Relaxed crystal structures

CePtGe (Pnma), relaxed in r2SCAN:
{"group": "Pnma", "cell": {"a": 7.361, "b": 4.449, "c": 7.616}, "sites": [["Ce", "4c", 0.0058, 0.25, 0.71], ["Pt", "4c", 0.2883, 0.25, 0.4167], ["Ge", "4c", 0.1911, 0.25, 0.0866]]}

CePtSi (Pnma), relaxed in r2SCAN:
{"group": "Pnma", "cell": {"a": 7.408, "b": 4.358, "c": 7.439}, "sites": [["Ce", "4c", 0.0054, 0.25, 0.7067], ["Pt", "4c", 0.2922, 0.25, 0.4158], ["Si", "4c", 0.1914, 0.25, 0.0867]]}

CePtSi (Imm2), relaxed in r2SCAN:
{"group": "Imm2", "cell": {"a": 4.361, "b": 7.398, "c": 7.439}, "sites": [["Ce", "2a", 0, 0, 0.54], ["Ce", "2b", 0, 0.5, 0.4568], ["Pt", "4d", 0, 0.2162, 0.167], ["Si", "4d", 0, 0.3129, 0.8347]]}

CePtBe (Pnma), relaxed in r2SCAN:
{"group": "Pnma", "cell": {"a": 6.868, "b": 4.307, "c": 7.465}, "sites": [["Ce", "4c", 0.0157, 0.25, 0.6971], ["Pt", "4c", 0.2921, 0.25, 0.4042], ["Be", "4c", 0.1562, 0.25, 0.0718]]}

ScPtBe (Pnma), no spin, relaxed in r2SCAN:
{"group": "Pnma", "cell": {"a": 6.452, "b": 3.834, "c": 7.243}, "sites": [["Sc", "4c", -0.0213, 0.25, 0.6878], ["Pt", "4c", 0.3288, 0.25, 0.4339], ["Be", "4c", 0.2005, 0.25, 0.1092]]}

CeRhPt (Imma), relaxed in r2SCAN:
{"group": "Imma", "cell": {"a": 5.444, "b": 5.387, "c": 7.657}, "sites": [["Ce", "4e", 0, 0.25, 0.123], ["Pt", "4b", 0, 0, 0.5], ["Rh", "4d", 0.25, 0.25, 0.75]]}
